Relaxed structures from a DFT study of a vacancy of Ga in InGaAs2 (P-4m2)

They can include metastable forms and reference structures, such as a clean host or a free molecule. Learned potentials proposed many of the starting structures, and made any amorphous part.

A periodic cell (As128Ga63In64, charge -1, net moment 2 μB), relaxed in r2SCAN:
255
Lattice="-16.6121 0 11.8449 16.6121 0 11.8449 0 16.6121 -11.8449" pbc="T T T"
As 0.014 14.526 -10.23
Ga -2.066 14.547 -8.887
Ga 2.076 14.567 -8.793
In 0.115 16.61 -6.024
In 4.037 16.61 -6.024
In 0.002 8.3 -5.915
In 0.005 12.46 -5.92
In 4.147 12.46 -5.92
In -4.136 16.609 -5.93
In 8.288 16.61 -5.93
As 0.008 14.559 -4.355
As 4.144 14.559 -4.355
As 0.005 6.225 -4.311
As -4.154 10.383 -4.325
As -0.001 10.38 -4.322
As 4.153 10.38 -4.322
As -8.311 14.539 -4.316
As -4.153 14.535 -4.328
As 8.304 14.535 -4.328
Ga -6.23 10.382 -2.963
Ga -2.076 10.381 -2.961
Ga 2.076 10.378 -2.957
Ga 6.228 10.381 -2.961
Ga -6.227 14.534 -2.963
Ga -2.062 14.544 -2.982
Ga 2.076 14.535 -2.983
Ga 6.214 14.544 -2.982
Ga 10.379 14.534 -2.962
Ga -2.069 6.225 -2.946
Ga 2.076 6.215 -2.931
Ga -10.391 14.54 -2.946
As -2.076 8.308 -1.594
As 2.076 8.306 -1.59
As -6.228 12.458 -1.598
As -2.071 12.466 -1.609
As 2.076 12.462 -1.605
As 6.223 12.466 -1.609
In -4.155 4.152 0.003
In -4.154 8.303 0.002
In -0.001 8.296 0.012
In 4.153 8.296 0.012
In 8.306 8.303 0.002
In -12.459 12.469 0.012
In -8.306 12.462 0.002
In -4.146 12.461 -0.005
In 0.002 12.46 -0.003
In 4.15 12.46 -0.003
In 8.298 12.461 -0.005
In 12.458 12.462 0.002
In 0.005 0.043 0.08
In 0.005 4.11 0.08
In 4.147 4.11 0.08
As -4.172 2.076 1.599
As -8.314 6.226 1.594
As -4.156 6.229 1.601
As 0.015 6.239 1.615
As 4.138 6.239 1.615
As 8.308 6.229 1.601
As -12.461 10.377 1.598
As -8.309 10.38 1.598
As -4.151 10.384 1.598
As 0.001 10.388 1.598
As 4.151 10.388 1.598
As 8.303 10.384 1.598
As 12.461 10.38 1.598
As -12.475 14.526 1.615
As -8.304 14.536 1.601
As -4.146 14.539 1.594
As 0.002 14.542 1.593
As 4.15 14.542 1.594
As 8.298 14.539 1.594
As 12.456 14.536 1.601
As 0.053 2.077 1.711
As 4.099 2.077 1.711
Ga -2.067 2.076 2.938
Ga -6.234 6.226 2.957
Ga -2.066 6.219 2.958
Ga 6.218 6.219 2.958
Ga -10.388 10.383 2.964
Ga -6.23 10.382 2.959
Ga -2.073 10.382 2.964
Ga 2.076 10.397 2.966
Ga 6.225 10.382 2.965
Ga 10.382 10.382 2.959
Ga 14.54 10.383 2.964
Ga -10.394 14.547 2.958
Ga -6.226 14.539 2.957
Ga -2.071 14.539 2.96
Ga 2.076 14.545 2.962
Ga 6.223 14.538 2.96
Ga 10.378 14.539 2.957
Ga 2.076 6.198 3.051
As 2.076 0.157 4.094
As 2.076 3.996 4.094
As -2.063 0.004 4.324
As -2.063 4.149 4.324
As 6.215 4.149 4.324
As -6.23 4.153 4.327
As -10.386 8.302 4.326
As -6.232 8.304 4.323
As -2.074 8.305 4.322
As 2.076 8.334 4.327
As 6.226 8.304 4.322
As 10.384 8.304 4.323
As -14.536 12.431 4.327
As -10.386 12.461 4.322
As -6.228 12.461 4.323
As -2.074 12.463 4.326
As 2.076 12.475 4.327
As 6.226 12.463 4.326
As 10.38 12.461 4.323
As 14.538 12.461 4.322
In 0.115 4.155 5.821
In 4.037 4.155 5.821
In -8.308 0.001 5.927
In -12.462 4.148 5.936
In -8.308 4.152 5.927
In -4.136 4.155 5.915
In 8.288 4.155 5.915
In 12.46 4.152 5.927
In -12.462 8.3 5.929
In -8.309 8.303 5.924
In -4.149 8.306 5.917
In 0.005 8.306 5.925
In 4.147 8.305 5.925
In 8.301 8.306 5.917
In 12.462 8.303 5.925
In -8.311 12.459 5.917
In -4.151 12.462 5.925
In 0.002 12.465 5.93
In 4.15 12.465 5.93
In 8.303 12.462 5.925
In 12.463 12.459 5.917
As -12.466 2.076 7.541
As -8.311 2.076 7.529
As -4.149 2.076 7.512
As 0.017 2.077 7.452
As 4.134 2.077 7.452
As 8.301 2.076 7.512
As 12.462 2.076 7.529
As -12.465 6.225 7.534
As -8.311 6.226 7.529
As -4.153 6.23 7.517
As 0.008 6.206 7.49
As 4.144 6.206 7.49
As 8.304 6.23 7.517
As 12.463 6.226 7.529
As -8.307 10.383 7.52
As -4.154 10.382 7.52
As -0.001 10.385 7.524
As 4.153 10.385 7.524
As 8.306 10.382 7.52
As -4.149 14.539 7.529
As 0.005 14.54 7.534
As 4.147 14.54 7.534
Ga -2.046 2.076 8.841
Ga 2.076 2.077 8.835
Ga 6.198 2.076 8.841
Ga -14.536 2.076 8.929
Ga -10.388 2.076 8.905
Ga -6.224 2.076 8.88
Ga 10.376 2.076 8.88
Ga 14.54 2.076 8.905
Ga -10.391 6.225 8.898
Ga -6.227 6.231 8.882
Ga -2.062 6.221 8.863
Ga 2.076 6.231 8.863
Ga 6.214 6.221 8.863
Ga 10.379 6.231 8.882
Ga -6.23 10.383 8.882
Ga -2.076 10.384 8.884
Ga 2.076 10.387 8.888
Ga 6.228 10.384 8.884
Ga -2.069 14.54 8.899
Ga 2.076 14.55 8.914
As -6.226 0 10.244
As -2.067 0.008 10.226
As 2.076 0.005 10.224
As 6.219 0.008 10.226
As 10.378 0 10.244
As -2.067 4.145 10.226
As 2.076 4.148 10.224
As 6.219 4.145 10.227
As -6.226 4.153 10.244
As 10.378 4.153 10.244
As -6.229 8.307 10.247
As -2.071 8.299 10.236
As 2.076 8.303 10.24
As 6.223 8.299 10.236
As 10.381 8.307 10.247
As -6.232 12.458 10.247
As -10.397 0.003 10.27
As -10.396 4.15 10.27
As 14.548 4.15 10.27
As -14.536 4.151 10.293
As -10.384 8.308 10.25
As -2.076 12.457 10.251
As 2.076 12.459 10.255
As 6.228 12.457 10.251
In -8.305 0.001 11.848
In -4.141 0.003 11.834
In 0.007 0.001 11.83
In 4.144 0.001 11.831
In 8.292 0.002 11.834
In 12.457 0.001 11.848
In -8.305 4.152 11.848
In -4.141 4.15 11.834
In 0.007 4.151 11.831
In 4.144 4.151 11.831
In 8.293 4.15 11.834
In -4.147 8.304 11.84
In 0.001 8.305 11.842
In 4.15 8.305 11.842
In 8.298 8.304 11.84
In -12.465 0.044 11.925
In -0.001 12.469 11.857
As -8.288 2.076 13.443
As -4.142 2.076 13.439
As 0.004 2.076 13.436
As 4.148 2.076 13.436
As 8.294 2.076 13.439
As -4.146 6.226 13.439
As 0.002 6.223 13.438
As 4.15 6.223 13.438
As 0.001 10.377 13.443
Ga -10.394 2.077 14.782
Ga -6.218 2.076 14.808
Ga -2.068 2.076 14.807
Ga 2.076 2.076 14.807
Ga 6.22 2.076 14.807
Ga 10.37 2.076 14.809
Ga -6.226 6.226 14.801
Ga -2.071 6.226 14.805
Ga 2.076 6.22 14.807
Ga 6.223 6.226 14.805
Ga 2.076 10.368 14.811
As -10.397 0.004 16.169
As -6.231 0 16.171
As -2.073 0.002 16.173
As 2.076 0.005 16.175
As 6.224 0.002 16.173
As 10.382 0 16.171
As 2.076 4.147 16.174
As -6.23 4.153 16.171
As -2.073 4.151 16.173
As 6.224 4.151 16.173
As -2.074 8.302 16.17
As 2.076 8.29 16.172
In -4.153 0.001 17.772
In 0.001 0.005 17.781
In 4.151 0.005 17.781
In 0.001 4.148 17.781
As 0.006 2.076 19.386
As -2.064 0.003 22.115
As 2.076 0.002 22.138

A periodic cell (As128Ga63In64, charge -2, net moment 1 μB), relaxed in r2SCAN:
255
Lattice="-16.6121 0 11.8449 16.6121 0 11.8449 0 16.6121 -11.8449" pbc="T T T"
As 0.003 14.544 -10.258
Ga -2.059 14.547 -8.884
Ga 2.076 14.548 -8.869
In 0.002 8.293 -5.909
In -4.149 12.458 -5.925
In 0.003 12.462 -5.925
In 4.149 12.462 -5.925
As 0.006 14.559 -4.354
As 4.146 14.559 -4.354
As 0.008 6.219 -4.301
As -4.152 10.38 -4.323
As 0.001 10.38 -4.321
As 4.151 10.38 -4.321
As -8.307 14.536 -4.321
As -4.152 14.537 -4.33
As 8.304 14.537 -4.33
Ga -6.23 10.381 -2.96
Ga -2.075 10.377 -2.957
Ga 2.076 10.372 -2.952
Ga 6.227 10.377 -2.957
Ga -6.225 14.536 -2.963
Ga -2.067 14.545 -2.979
Ga 2.076 14.542 -2.983
Ga 6.218 14.545 -2.979
Ga 10.377 14.536 -2.963
Ga -2.069 6.211 -2.936
Ga 2.076 6.195 -2.911
Ga -10.383 14.547 -2.95
As -2.07 8.302 -1.589
As 2.076 8.298 -1.582
As -6.229 12.458 -1.597
As -2.071 12.465 -1.607
As 2.076 12.463 -1.607
As 6.223 12.465 -1.607
In -8.309 8.306 0
In -4.152 8.298 0.005
In 0.001 8.269 0.026
In 4.151 8.269 0.026
In 8.304 8.298 0.005
In -12.457 12.473 0.008
In -8.307 12.465 0.005
In -4.148 12.46 -0.002
In 0.002 12.454 -0.001
In 4.15 12.454 -0.001
In 8.3 12.46 -0.002
In 12.459 12.465 0.005
In -0.022 0.113 0.086
In 0.004 4.036 0.121
In 4.148 4.036 0.121
As -4.181 2.077 1.598
As -8.311 6.225 1.597
As -4.151 6.225 1.602
As 0.02 6.207 1.624
As 4.131 6.207 1.624
As 8.303 6.225 1.602
As -12.46 10.379 1.597
As -8.309 10.381 1.601
As -4.15 10.383 1.6
As 0.002 10.378 1.598
As 4.15 10.378 1.598
As 8.302 10.383 1.599
As 12.461 10.381 1.601
As -12.463 14.544 1.587
As -8.31 14.541 1.6
As -4.149 14.539 1.595
As 0.002 14.538 1.594
As 4.15 14.538 1.594
As 8.301 14.539 1.595
As 12.462 14.541 1.6
As 0.152 2.044 1.805
As 4 2.044 1.805
Ga -2.036 2.08 2.866
Ga -6.229 6.223 2.956
Ga -2.061 6.207 2.965
Ga 6.213 6.207 2.965
Ga -10.388 10.379 2.967
Ga -6.23 10.382 2.962
Ga -2.071 10.38 2.968
Ga 2.076 10.397 2.972
Ga 6.223 10.38 2.968
Ga 10.382 10.382 2.962
Ga 14.54 10.379 2.967
Ga -10.401 14.547 2.961
Ga -6.232 14.541 2.956
Ga -2.073 14.539 2.962
Ga 2.076 14.549 2.965
Ga 6.225 14.539 2.962
Ga 10.384 14.541 2.956
Ga 2.076 6.18 3.078
As 2.076 3.991 4.141
As 2.076 0.052 4.199
As -2.084 0.016 4.304
As -2.06 4.135 4.316
As 6.212 4.135 4.316
As -6.23 4.152 4.326
As -10.387 8.298 4.329
As -6.231 8.302 4.324
As -2.071 8.302 4.322
As 2.076 8.336 4.328
As 6.223 8.302 4.322
As 10.383 8.302 4.324
As -14.536 12.443 4.321
As -10.384 12.458 4.322
As -6.229 12.461 4.322
As -2.073 12.463 4.327
As 2.076 12.479 4.328
As 6.225 12.463 4.327
As 10.381 12.461 4.322
As 14.536 12.458 4.322
In 0.047 0.025 5.84
In 4.104 0.025 5.84
In 0.117 4.189 5.821
In 4.035 4.189 5.821
In -8.307 0.002 5.925
In -4.139 0.001 5.908
In -12.461 4.144 5.94
In -8.303 4.151 5.924
In -4.125 4.153 5.901
In 8.277 4.153 5.901
In 12.455 4.151 5.924
In -12.462 8.293 5.936
In -8.307 8.297 5.928
In -4.146 8.303 5.918
In 0.006 8.308 5.929
In 4.145 8.308 5.929
In 8.298 8.303 5.918
In 12.459 8.297 5.928
In -8.311 12.458 5.92
In -4.153 12.462 5.923
In 0.002 12.471 5.935
In 4.15 12.471 5.935
In 8.305 12.462 5.923
As -12.465 2.077 7.547
As -8.307 2.077 7.527
As -4.148 2.078 7.509
As 0.008 2.101 7.461
As 4.144 2.101 7.461
As 8.3 2.078 7.509
As 12.459 2.077 7.527
As -12.468 6.219 7.544
As -8.314 6.223 7.532
As -4.152 6.226 7.516
As -0.003 6.218 7.507
As 4.155 6.218 7.507
As 8.304 6.226 7.516
As 12.466 6.223 7.532
As -8.308 10.38 7.522
As -4.155 10.381 7.52
As -0.002 10.389 7.526
As 4.154 10.389 7.526
As 8.307 10.381 7.52
As -4.153 14.536 7.524
As 0.006 14.544 7.539
As 4.146 14.544 7.539
Ga -2.049 2.082 8.843
Ga 2.076 2.077 8.829
Ga 6.201 2.082 8.843
Ga -14.536 2.071 8.941
Ga -10.38 2.078 8.906
Ga -6.219 2.077 8.876
Ga 10.371 2.077 8.876
Ga 14.532 2.078 8.906
Ga -10.391 6.211 8.909
Ga -6.224 6.227 8.88
Ga -2.067 6.232 8.871
Ga 2.076 6.238 8.863
Ga 6.219 6.232 8.871
Ga 10.376 6.227 8.88
Ga -6.23 10.381 8.885
Ga -2.078 10.389 8.887
Ga 2.076 10.395 8.891
Ga 6.23 10.389 8.887
Ga -2.077 14.547 8.895
Ga 2.076 14.571 8.927
As -6.226 -0.001 10.243
As -2.069 0.009 10.229
As 2.076 0.008 10.225
As 6.221 0.009 10.229
As 10.378 -0.001 10.243
As 2.076 4.15 10.221
As -6.227 4.153 10.243
As -2.072 4.15 10.231
As 6.224 4.151 10.231
As 10.379 4.153 10.243
As -6.231 8.304 10.248
As -2.078 8.307 10.244
As 2.076 8.309 10.243
As 6.23 8.307 10.244
As 10.383 8.304 10.248
As -6.232 12.458 10.248
As -2.079 12.461 10.249
As 6.231 12.461 10.249
As -10.396 -0.001 10.261
As -14.536 4.133 10.321
As -10.414 4.144 10.284
As 14.566 4.144 10.284
As -10.39 8.302 10.256
As 2.076 12.466 10.255
In -8.308 0.009 11.841
In -4.143 0.003 11.834
In 0.005 -0.001 11.83
In 4.146 -0.001 11.83
In 8.295 0.003 11.834
In 12.46 0.009 11.841
In -8.309 4.146 11.842
In 0.007 4.15 11.827
In 4.145 4.15 11.827
In 12.46 4.146 11.842
In -4.144 4.15 11.835
In 8.296 4.15 11.835
In -4.151 8.306 11.845
In 0 8.305 11.842
In 4.151 8.305 11.842
In -12.439 0.113 11.931
In -0.003 12.473 11.853
As -8.279 2.077 13.443
As -4.136 2.076 13.44
As 0.006 2.076 13.436
As 4.146 2.076 13.436
As 8.288 2.076 13.44
As -4.149 6.225 13.442
As 0.002 6.222 13.439
As 4.15 6.222 13.439
As 0 10.379 13.442
Ga -10.424 2.08 14.711
Ga -6.216 2.078 14.798
Ga -2.066 2.076 14.804
Ga 2.076 2.079 14.806
Ga 6.217 2.076 14.804
Ga 10.368 2.078 14.798
Ga -6.231 6.223 14.801
Ga -2.073 6.222 14.806
Ga 2.076 6.22 14.807
Ga 6.225 6.222 14.806
Ga 2.076 10.371 14.807
As -10.376 0.016 16.149
As -6.225 0.002 16.169
As -2.07 0.002 16.174
As 2.076 0.009 16.177
As 6.222 0.002 16.174
As 10.377 0.002 16.169
As -2.072 4.149 16.175
As 6.224 4.149 16.175
As -6.231 4.152 16.171
As 2.076 4.15 16.178
As -2.073 8.298 16.174
As 2.076 8.294 16.175
In -8.321 0.001 17.752
In -4.153 0.002 17.77
In 0.001 0.008 17.785
In 4.151 0.008 17.785
In 0.001 4.144 17.785
As 0.005 2.077 19.391
As -2.064 -0.001 22.106
As 2.076 0.009 22.159

A periodic cell (As128Ga63In64, charge -3), relaxed in r2SCAN:
255
Lattice="-16.6121 0 11.8449 16.6121 0 11.8449 0 16.6121 -11.8449" pbc="T T T"
As 0.02 14.558 -10.234
Ga -2.052 14.561 -8.883
Ga 2.076 14.592 -8.779
In 0.121 16.595 -6.021
In 4.031 16.595 -6.021
In 0.002 8.294 -5.909
In -4.143 12.462 -5.927
In 0.01 12.463 -5.916
In 4.142 12.463 -5.916
As 0.005 6.222 -4.305
As -4.153 10.383 -4.324
As -0.001 10.378 -4.319
As 4.152 10.378 -4.319
As -8.305 14.537 -4.321
As -4.148 14.541 -4.331
As 8.3 14.541 -4.331
As -0.001 14.555 -4.34
As 4.153 14.555 -4.34
Ga -6.23 10.382 -2.961
Ga -2.075 10.372 -2.955
Ga 6.227 10.372 -2.955
Ga -6.22 14.538 -2.967
Ga -2.062 14.534 -2.974
Ga 2.076 14.528 -2.981
Ga 6.214 14.534 -2.974
Ga 10.372 14.538 -2.967
Ga -2.078 6.215 -2.948
Ga 2.076 6.189 -2.913
Ga 2.076 10.365 -2.949
Ga -10.382 14.55 -2.948
As -2.072 8.3 -1.591
As 2.076 8.295 -1.584
As -6.23 12.46 -1.598
As -2.076 12.458 -1.601
As 2.076 12.455 -1.601
As 6.228 12.458 -1.601
In -8.31 8.308 0.001
In -4.151 8.296 0.005
In 0.001 8.27 0.025
In 4.15 8.27 0.025
In 8.303 8.296 0.005
In -12.462 12.495 0.025
In -8.309 12.469 0.005
In -4.15 12.457 0.001
In 0.001 12.453 0.001
In 4.151 12.452 0.001
In 8.302 12.457 0.001
In 12.461 12.469 0.005
In -0.018 0.121 0.099
In -0.018 4.032 0.099
In 4.17 4.032 0.099
As -4.178 2.076 1.599
As -8.311 6.225 1.596
As -4.148 6.222 1.601
As 0.02 6.207 1.611
As 4.132 6.207 1.611
As 8.3 6.222 1.601
As -12.462 10.386 1.599
As -8.31 10.384 1.601
As -4.15 10.381 1.601
As 0.002 10.379 1.599
As 4.15 10.379 1.599
As 8.302 10.381 1.601
As 12.462 10.384 1.601
As -8.312 14.543 1.601
As -4.15 14.54 1.596
As 0.002 14.54 1.593
As 4.15 14.54 1.593
As 8.302 14.54 1.596
As 12.464 14.543 1.601
As -12.48 14.558 1.611
As 0.159 2.076 1.786
As 3.993 2.076 1.786
Ga -2.021 2.076 2.858
Ga -6.225 6.222 2.954
Ga -2.052 6.204 2.961
Ga 6.204 6.204 2.961
Ga -14.536 10.371 2.974
Ga -10.391 10.387 2.969
Ga -6.23 10.382 2.961
Ga -2.069 10.378 2.969
Ga 2.076 10.394 2.974
Ga 6.221 10.378 2.969
Ga 10.382 10.383 2.961
Ga 14.543 10.387 2.969
Ga -6.235 14.543 2.954
Ga -2.073 14.54 2.961
Ga 2.076 14.548 2.965
Ga 6.225 14.54 2.961
Ga 10.387 14.543 2.954
Ga -10.408 14.561 2.961
Ga 2.076 6.173 3.065
As 2.076 0.159 4.137
As 2.076 3.994 4.137
As -2.055 0.02 4.312
As -2.055 4.133 4.312
As 6.206 4.133 4.312
As -6.227 4.15 4.324
As -10.387 8.302 4.327
As -6.228 8.303 4.322
As -2.069 8.3 4.322
As 2.076 8.33 4.324
As 6.221 8.3 4.322
As 10.38 8.303 4.322
As -14.536 12.435 4.324
As -10.391 12.465 4.322
As -6.232 12.462 4.322
As -2.073 12.463 4.327
As 2.076 12.477 4.329
As 6.225 12.463 4.327
As 10.384 12.462 4.322
As 14.543 12.465 4.322
In 0.121 4.17 5.824
In 4.031 4.17 5.824
In -8.3 0.002 5.922
In -4.118 0.002 5.898
In 8.27 0.002 5.898
In -12.46 4.145 5.942
In -8.3 4.151 5.922
In -4.118 4.151 5.898
In 8.27 4.151 5.898
In 12.452 4.151 5.922
In -12.463 8.294 5.936
In -8.305 8.303 5.922
In -4.143 8.303 5.918
In 0.01 8.302 5.929
In 4.142 8.302 5.929
In 8.295 8.303 5.918
In 12.457 8.303 5.922
In -8.317 12.462 5.918
In -4.155 12.462 5.922
In 0.002 12.471 5.936
In 4.15 12.471 5.936
In 8.307 12.462 5.922
As -12.464 2.076 7.546
As -8.303 2.076 7.524
As -4.142 2.076 7.507
As 0.012 2.076 7.451
As 4.14 2.076 7.451
As 8.294 2.076 7.507
As 12.455 2.076 7.524
As -12.465 6.222 7.54
As -8.305 6.228 7.524
As -4.148 6.224 7.514
As -0.001 6.21 7.505
As 4.153 6.21 7.505
As 8.3 6.224 7.514
As 12.457 6.228 7.524
As -8.308 10.383 7.521
As -4.153 10.382 7.521
As -0.001 10.387 7.526
As 4.152 10.387 7.526
As 8.305 10.382 7.521
As -4.155 14.536 7.524
As 0.005 14.543 7.54
As 4.147 14.543 7.54
Ga -2.037 2.076 8.836
Ga 2.076 2.076 8.821
Ga 6.189 2.076 8.836
Ga -14.536 2.076 8.946
Ga -10.376 2.076 8.904
Ga -6.213 2.076 8.872
Ga 10.365 2.076 8.872
Ga 14.528 2.076 8.904
Ga -10.382 6.215 8.897
Ga -6.22 6.227 8.878
Ga -2.062 6.231 8.871
Ga 2.076 6.237 8.864
Ga 6.214 6.231 8.871
Ga 10.372 6.227 8.878
Ga -6.23 10.382 8.884
Ga -2.075 10.393 8.89
Ga 2.076 10.4 8.896
Ga 6.227 10.393 8.89
Ga -2.078 14.55 8.897
Ga 2.076 14.576 8.932
As -6.226 0 10.242
As -2.07 0.006 10.228
As 2.076 0.005 10.221
As 6.222 0.006 10.228
As 10.378 0 10.242
As -2.07 4.147 10.228
As 2.076 4.148 10.221
As 6.222 4.147 10.228
As -6.226 4.153 10.242
As 10.378 4.153 10.242
As -6.23 8.305 10.247
As -2.076 8.307 10.244
As 2.076 8.31 10.244
As 6.228 8.307 10.244
As 10.382 8.305 10.247
As -6.23 12.46 10.247
As -10.402 0 10.263
As -14.536 4.141 10.317
As -10.402 4.153 10.263
As 14.554 4.153 10.263
As -10.388 8.3 10.254
As -2.072 12.465 10.254
As 2.076 12.47 10.261
As 6.224 12.465 10.254
In -8.311 0.01 11.839
In -4.142 0.003 11.832
In 0.008 0 11.826
In 4.144 0 11.826
In 8.294 0.003 11.832
In 12.463 0.01 11.839
In -8.311 4.143 11.839
In -4.142 4.15 11.832
In 8.294 4.15 11.832
In 12.463 4.143 11.839
In 0.008 4.152 11.826
In 4.144 4.152 11.826
In -4.15 8.308 11.845
In 0.001 8.312 11.845
In 4.151 8.312 11.845
In -12.442 0.121 11.944
In 0.001 12.495 11.87
As -8.282 2.076 13.444
As -4.135 2.076 13.439
As 0.006 2.076 13.435
As 4.146 2.076 13.435
As 8.287 2.076 13.439
As -4.15 6.225 13.441
As 0.002 6.225 13.438
As 4.15 6.225 13.438
As 0.002 10.386 13.444
Ga -10.44 2.076 14.702
Ga -6.219 2.076 14.794
Ga -2.065 2.076 14.803
Ga 2.076 2.076 14.806
Ga 6.217 2.076 14.803
Ga 10.371 2.076 14.794
Ga -6.235 6.222 14.799
Ga -2.073 6.225 14.806
Ga 2.076 6.217 14.809
Ga 6.225 6.225 14.806
As -10.406 0.02 16.157
As -6.233 0.002 16.169
As -2.072 0.002 16.174
As 2.076 0.007 16.178
As 6.224 0.002 16.174
As 10.385 0.002 16.169
As 2.076 4.146 16.178
As -6.233 4.15 16.169
As -2.072 4.15 16.174
As 6.224 4.15 16.174
As -2.073 8.302 16.172
As 2.076 8.288 16.173
In -4.16 0.002 17.767
In 0 0.008 17.786
In 4.152 0.008 17.786
In 0 4.145 17.786
As 0.004 2.076 19.391
As -2.058 0 22.108
As 2.076 0.012 22.161
